Relaxed crystal structures

NaBaSb (P63/mmc), relaxed in r2SCAN:
{"group": "P6_3/mmc", "cell": {"a": 5.274, "c": 8.764}, "sites": [["Ba", "2a", 0, 0, 0], ["Na", "2c", "1/3", "2/3", 0.25], ["Sb", "2d", "1/3", "2/3", 0.75]]}

KBaSb (P63/mmc), relaxed in r2SCAN:
{"group": "P6_3/mmc", "cell": {"a": 5.711, "c": 8.366}, "sites": [["Ba", "2a", 0, 0, 0], ["K", "2c", "1/3", "2/3", 0.25], ["Sb", "2d", "1/3", "2/3", 0.75]]}

NaBaSb (F-43m), relaxed in r2SCAN:
{"group": "F-43m", "cell": {"a": 7.923}, "sites": [["Ba", "4a", 0, 0, 0], ["Na", "4b", 0.5, 0.5, 0.5], ["Sb", "4c", 0.25, 0.25, 0.25]]}
